Relaxed structures from a DFT study of interstitial N at the coincidence interface of NiAl(110) with Si-terminated 3C-SiC(111)

They can include metastable forms and reference structures, such as a clean host or a free molecule. Learned potentials proposed many of the starting structures, and made any amorphous part.

A slab (Al60C56NNi60Si56, net moment 13.5 μB), relaxed in r2SCAN with the first 48 atoms held:
233
Lattice="0 8.0993 0 -14.3177 0 0 0 0 33.24" pbc="T T F"
Si -14.271 0.016 14.029
Si -2.995 0.574 14.04
Si -0.983 2.911 14
Si -4.018 3.498 13.998
Si -13.252 5.197 14.044
Si -1.98 5.768 14.022
Si -5.034 6.35 14.031
Si -8.126 6.944 14.022
Si -6.059 1.154 14.105
Si -9.154 1.729 14.142
Si -12.248 2.318 14.051
Si -7.07 4.089 14.058
Si -10.185 4.643 14.057
Si -11.228 7.547 14.056
C -2.678 2.324 14.635
C -5.705 2.917 14.592
C -0.622 4.632 14.622
C -3.672 5.217 14.618
C -12.92 6.954 14.571
C -1.64 7.537 14.625
C -4.682 0.003 14.721
C -10.888 1.192 14.744
C -13.958 1.771 14.692
C -8.787 3.513 14.713
C -11.867 4.051 14.686
C -6.752 5.821 14.674
C -9.829 6.373 14.699
C -7.776 0.564 14.789
Al -10.721 2.905 16.445
Ni -0.546 0.825 16.458
Ni -3.714 1.017 16.47
Al -13.605 2.851 16.503
Al -2.242 3.004 16.506
Al -5.167 3.062 16.527
Ni -9.293 4.966 16.465
Al -13.447 6.874 16.506
Al -2.092 6.977 16.52
Al -7.948 3.015 16.563
Ni -12.108 4.766 16.646
Ni -0.666 4.854 16.634
Ni -3.642 5.084 16.633
Ni -6.503 5.178 16.638
Al -10.624 6.894 16.598
Al -7.863 7.052 16.592
Al -5.022 7.127 16.579
Ni -11.882 0.852 16.651
Ni -6.678 0.978 16.685
Ni -9.283 0.918 16.761
Si -3.043 0.544 6.5
Si -6.114 1.128 6.512
Si -9.175 1.709 6.521
Si -12.237 2.284 6.515
Si -0.993 2.858 6.504
Si -4.071 3.438 6.506
Si -7.136 4.019 6.519
Si -10.193 4.599 6.524
Si -13.257 5.174 6.511
Si -2.016 5.751 6.499
Si -5.091 6.333 6.503
Si -8.155 6.916 6.517
Si -11.215 7.493 6.516
Si -14.284 8.065 6.504
C -7.809 0.558 7.125
C -10.873 1.136 7.126
C -13.941 1.709 7.106
C -2.698 2.289 7.099
C -5.767 2.87 7.12
C -8.83 3.449 7.134
C -11.892 4.026 7.124
C -0.644 4.603 7.098
C -3.719 5.183 7.098
C -6.787 5.764 7.114
C -9.85 6.344 7.125
C -12.915 6.918 7.112
C -1.67 7.495 7.097
C -4.743 8.076 7.104
Si -7.803 0.566 9.028
Si -10.869 1.142 9.028
Si -13.94 1.716 9.009
Si -2.695 2.296 9.003
Si -5.763 2.876 9.024
Si -8.824 3.454 9.037
Si -11.888 4.032 9.027
Si -0.641 4.611 9.003
Si -3.714 5.191 9.002
Si -6.781 5.772 9.017
Si -9.846 6.352 9.028
Si -12.912 6.924 9.015
Si -1.667 7.501 9.002
Si -4.738 8.082 9.009
C -12.569 0.569 9.634
C -1.327 1.146 9.613
C -4.396 1.723 9.628
C -13.592 3.458 9.622
C -2.343 4.041 9.605
C -5.414 4.623 9.625
C -8.479 5.202 9.642
C -11.542 5.778 9.64
C -0.294 6.355 9.62
C -3.368 6.934 9.616
C -6.436 7.514 9.634
C -9.501 8.096 9.65
C -7.46 2.304 9.66
C -10.523 2.881 9.659
Si -9.499 0.006 11.547
Si -12.573 0.575 11.53
Si -1.327 1.154 11.508
Si -4.392 1.73 11.529
Si -13.593 3.47 11.517
Si -2.34 4.053 11.498
Si -5.406 4.628 11.521
Si -8.472 5.2 11.536
Si -11.544 5.78 11.538
Si -0.29 6.361 11.52
Si -3.358 6.941 11.515
Si -6.425 7.523 11.53
Si -7.451 2.308 11.567
Si -10.519 2.886 11.561
C -14.276 0.018 12.13
C -3.024 0.584 12.137
C -0.979 2.897 12.111
C -4.033 3.478 12.106
C -13.239 5.202 12.132
C -1.99 5.793 12.116
C -5.059 6.376 12.135
C -8.13 6.953 12.147
C -6.09 1.149 12.18
C -9.153 1.736 12.214
C -12.23 2.316 12.158
C -7.106 4.06 12.154
C -10.169 4.632 12.162
C -11.192 7.531 12.16
Al -2.135 0.927 18.43
Ni -0.644 6.974 18.45
Al -13.548 0.88 18.502
Al -5.046 0.972 18.532
Ni -0.719 2.914 18.511
Ni -6.511 3.005 18.517
Ni -3.637 2.976 18.47
Al -2.138 4.974 18.544
Ni -12.101 6.943 18.519
Ni -3.557 7.025 18.524
Ni -12.133 2.877 18.553
Ni -9.335 2.938 18.55
Al -13.563 4.925 18.57
Al -10.703 4.939 18.578
Al -7.91 4.996 18.582
Al -5.041 5.017 18.577
Ni -9.284 7.005 18.622
Ni -6.464 7.057 18.616
Al -10.707 0.895 18.683
Al -7.902 0.949 18.7
Ni -3.56 0.918 20.487
Ni -0.703 0.929 20.486
Al -2.146 2.939 20.532
Al -2.118 7.005 20.531
Ni -12.173 0.94 20.622
Ni -6.435 0.904 20.623
Al -13.603 2.937 20.565
Al -10.737 2.947 20.617
Al -5.019 2.948 20.556
Al -7.877 2.956 20.608
Ni -12.163 4.955 20.596
Ni -9.315 4.967 20.604
Ni -6.45 4.985 20.585
Ni -3.564 4.968 20.564
Ni -0.698 4.971 20.57
Al -13.576 6.996 20.57
Al -10.744 6.986 20.645
Al -4.988 7.005 20.58
Ni -9.317 0.923 20.712
Al -7.888 6.994 20.66
Al -2.135 0.92 22.538
Al -13.615 0.919 22.599
Al -4.975 0.92 22.577
Ni -12.187 2.947 22.628
Ni -9.304 2.934 22.637
Ni -6.427 2.935 22.613
Ni -3.56 2.951 22.576
Ni -0.71 2.951 22.606
Al -13.593 4.975 22.61
Al -10.741 4.974 22.649
Al -7.878 4.967 22.628
Al -4.999 4.965 22.583
Al -2.136 4.97 22.575
Ni -6.408 6.991 22.632
Ni -3.557 6.986 22.596
Ni -0.722 6.99 22.583
Al -10.759 0.919 22.678
Al -7.86 0.918 22.658
Ni -12.167 7.004 22.687
Ni -9.331 7.007 22.718
Ni -6.397 0.93 24.615
Ni -3.556 0.919 24.578
Ni -0.737 0.935 24.588
Al -10.742 2.945 24.641
Al -4.979 2.946 24.596
Al -2.157 2.944 24.595
Ni -0.728 4.948 24.604
Ni -6.411 4.959 24.602
Ni -3.563 4.972 24.593
Al -13.658 6.992 24.604
Al -7.814 6.991 24.623
Al -4.979 6.994 24.619
Al -2.146 6.993 24.604
Ni -12.184 0.925 24.679
Ni -9.309 0.924 24.689
Al -13.611 2.942 24.653
Al -7.858 2.945 24.656
Ni -12.172 4.957 24.671
Ni -9.311 4.961 24.667
Al -10.746 6.991 24.792
Ni -6.342 2.945 26.535
Ni -3.569 2.946 26.527
Ni -0.801 2.943 26.539
Ni -3.562 6.993 26.538
Ni -12.141 2.938 26.585
Ni -9.335 2.94 26.581
Ni -6.375 6.998 26.56
Ni -0.768 6.99 26.551
Al -4.961 0.916 26.735
Al -2.172 0.915 26.734
Al -7.769 4.893 26.748
Al -4.971 4.973 26.732
Al -2.171 4.972 26.735
Ni -12.554 6.992 26.652
Ni -8.92 6.996 26.663
Al -10.742 0.85 26.784
Al -13.705 0.991 26.753
Al -7.764 0.995 26.752
Al -13.697 4.891 26.75
Al -10.735 5.029 26.778
N -10.738 6.988 27.027

A slab (Al60C56NNi60Si56, net moment 10.5 μB), relaxed in r2SCAN with the first 48 atoms held:
233
Lattice="0 8.0993 0 -14.3177 0 0 0 0 33.24" pbc="T T F"
Si -14.271 0.016 14.029
Si -2.995 0.574 14.04
Si -0.983 2.911 14
Si -4.018 3.498 13.998
Si -13.252 5.197 14.044
Si -1.98 5.768 14.022
Si -5.034 6.35 14.031
Si -8.126 6.944 14.022
Si -6.059 1.154 14.105
Si -9.154 1.729 14.142
Si -12.248 2.318 14.051
Si -7.07 4.089 14.058
Si -10.185 4.643 14.057
Si -11.228 7.547 14.056
C -2.678 2.324 14.635
C -5.705 2.917 14.592
C -0.622 4.632 14.622
C -3.672 5.217 14.618
C -12.92 6.954 14.571
C -1.64 7.537 14.625
C -4.682 0.003 14.721
C -10.888 1.192 14.744
C -13.958 1.771 14.692
C -8.787 3.513 14.713
C -11.867 4.051 14.686
C -6.752 5.821 14.674
C -9.829 6.373 14.699
C -7.776 0.564 14.789
Al -10.721 2.905 16.445
Ni -0.546 0.825 16.458
Ni -3.714 1.017 16.47
Al -13.605 2.851 16.503
Al -2.242 3.004 16.506
Al -5.167 3.062 16.527
Ni -9.293 4.966 16.465
Al -13.447 6.874 16.506
Al -2.092 6.977 16.52
Al -7.948 3.015 16.563
Ni -12.108 4.766 16.646
Ni -0.666 4.854 16.634
Ni -3.642 5.084 16.633
Ni -6.503 5.178 16.638
Al -10.624 6.894 16.598
Al -7.863 7.052 16.592
Al -5.022 7.127 16.579
Ni -11.882 0.852 16.651
Ni -6.678 0.978 16.685
Ni -9.283 0.918 16.761
N -12.568 0.544 5.488
Si -14.031 0.037 6.529
Si -3.016 0.558 6.462
Si -6.104 1.137 6.501
Si -4.067 3.448 6.498
Si -7.138 4.029 6.506
Si -10.216 4.586 6.458
Si -13.27 5.141 6.54
Si -1.994 5.759 6.464
Si -5.091 6.344 6.485
Si -8.173 6.936 6.471
Si -11.409 7.644 6.542
Si -9.179 1.712 6.568
Si -12.286 2.032 6.551
Si -0.997 2.845 6.563
C -11.913 3.911 6.983
C -9.936 6.393 6.967
C -1.568 7.529 6.955
C -7.8 0.562 7.12
C -2.708 2.291 7.105
C -5.767 2.881 7.111
C -8.837 3.471 7.119
C -0.657 4.597 7.105
C -3.708 5.201 7.079
C -6.801 5.78 7.089
C -4.722 8.083 7.083
C -12.923 6.824 7.246
C -10.816 1.146 7.264
C -13.986 1.739 7.253
Si -1.632 7.514 8.948
Si -7.799 0.565 9.024
Si -2.702 2.295 9.008
Si -5.765 2.882 9.015
Si -8.829 3.462 9.024
Si -11.891 3.992 8.981
Si -0.645 4.611 9.012
Si -3.709 5.198 8.983
Si -6.784 5.781 8.993
Si -9.87 6.366 8.96
Si -4.729 8.088 8.989
Si -10.85 1.14 9.101
Si -13.954 1.721 9.089
Si -12.916 6.894 9.084
C -1.341 1.141 9.633
C -4.401 1.725 9.624
C -13.588 3.467 9.64
C -2.348 4.042 9.604
C -5.414 4.632 9.61
C -8.492 5.219 9.6
C -11.533 5.744 9.623
C -0.307 6.351 9.637
C -3.345 6.944 9.577
C -6.427 7.517 9.623
C -12.568 0.558 9.677
C -7.464 2.309 9.65
C -10.519 2.887 9.672
C -9.49 8.079 9.66
Si -1.338 1.149 11.519
Si -4.396 1.731 11.527
Si -13.588 3.479 11.527
Si -2.343 4.053 11.498
Si -5.406 4.632 11.51
Si -8.476 5.208 11.517
Si -11.533 5.765 11.533
Si -0.301 6.362 11.531
Si -3.349 6.946 11.498
Si -6.42 7.524 11.523
Si -12.573 0.57 11.554
Si -7.453 2.31 11.56
Si -10.517 2.892 11.569
Si -9.491 8.093 11.552
C -14.281 0.017 12.139
C -3.031 0.583 12.139
C -0.979 2.897 12.11
C -4.036 3.479 12.103
C -7.108 4.065 12.141
C -13.236 5.208 12.134
C -1.995 5.792 12.118
C -5.052 6.379 12.124
C -8.122 6.949 12.147
C -6.092 1.15 12.176
C -9.153 1.733 12.211
C -12.228 2.318 12.166
C -10.162 4.632 12.166
C -11.188 7.52 12.16
Al -2.14 0.928 18.433
Al -13.555 0.883 18.5
Al -5.041 0.973 18.535
Ni -0.726 2.917 18.513
Ni -6.505 3.006 18.519
Ni -3.637 2.977 18.472
Al -2.143 4.975 18.547
Ni -12.105 6.945 18.514
Ni -3.558 7.026 18.528
Ni -0.651 6.975 18.45
Ni -12.136 2.878 18.554
Ni -9.332 2.94 18.551
Al -13.569 4.925 18.568
Al -10.701 4.938 18.573
Al -7.903 4.996 18.581
Al -5.036 5.018 18.58
Ni -9.277 7.007 18.615
Ni -6.455 7.058 18.615
Al -10.706 0.9 18.679
Al -7.895 0.952 18.699
Ni -3.56 0.918 20.499
Ni -0.716 0.935 20.487
Al -2.153 2.942 20.544
Al -2.123 7.007 20.546
Ni -12.184 0.936 20.606
Ni -6.421 0.91 20.624
Al -13.606 2.94 20.57
Al -10.737 2.95 20.616
Al -7.874 2.96 20.613
Al -5.012 2.951 20.568
Ni -12.17 4.965 20.578
Ni -9.307 4.979 20.59
Ni -6.437 4.984 20.588
Ni -3.565 4.973 20.579
Ni -0.712 4.971 20.573
Al -13.594 6.998 20.558
Al -10.743 6.989 20.622
Al -7.868 6.997 20.647
Al -4.986 7.007 20.596
Ni -9.307 0.921 20.698
Al -13.625 0.925 22.588
Al -10.76 0.926 22.643
Al -7.85 0.925 22.648
Al -4.975 0.925 22.597
Al -2.139 0.924 22.557
Ni -9.305 2.938 22.646
Ni -6.419 2.94 22.626
Ni -12.187 2.951 22.639
Ni -3.561 2.955 22.607
Ni -0.719 2.955 22.619
Al -13.602 4.978 22.599
Al -10.741 4.976 22.614
Al -7.868 4.971 22.618
Al -4.998 4.97 22.604
Al -2.138 4.974 22.595
Ni -12.19 7.01 22.631
Ni -3.558 6.991 22.625
Ni -0.718 6.994 22.605
Ni -9.308 7.011 22.663
Ni -6.416 6.996 22.656
Ni -12.193 0.927 24.631
Ni -9.305 0.923 24.641
Ni -6.412 0.922 24.633
Ni -3.556 0.925 24.604
Ni -0.724 0.927 24.602
Al -13.611 2.949 24.645
Al -2.144 2.95 24.634
Al -7.86 2.952 24.648
Al -4.994 2.951 24.637
Ni -12.18 4.969 24.62
Ni -9.305 4.976 24.618
Ni -6.426 4.981 24.621
Ni -3.564 4.978 24.62
Ni -0.716 4.968 24.62
Al -13.61 6.997 24.64
Al -2.135 6.999 24.636
Al -10.742 2.951 24.653
Al -10.749 6.997 24.655
Al -7.864 6.998 24.662
Al -4.988 7 24.652
Ni -12.178 2.946 26.56
Ni -9.3 2.946 26.555
Ni -6.425 2.951 26.553
Ni -3.569 2.953 26.552
Ni -0.721 2.951 26.557
Ni -12.182 6.999 26.559
Ni -9.308 7.003 26.561
Ni -6.424 7.003 26.564
Ni -3.559 6.999 26.56
Ni -0.714 6.997 26.556
Al -13.613 0.925 26.747
Al -10.744 0.925 26.746
Al -7.862 0.926 26.744
Al -4.989 0.927 26.745
Al -2.141 0.926 26.743
Al -13.601 4.973 26.743
Al -10.737 4.973 26.741
Al -7.868 4.975 26.74
Al -5.001 4.975 26.742
Al -2.141 4.974 26.742
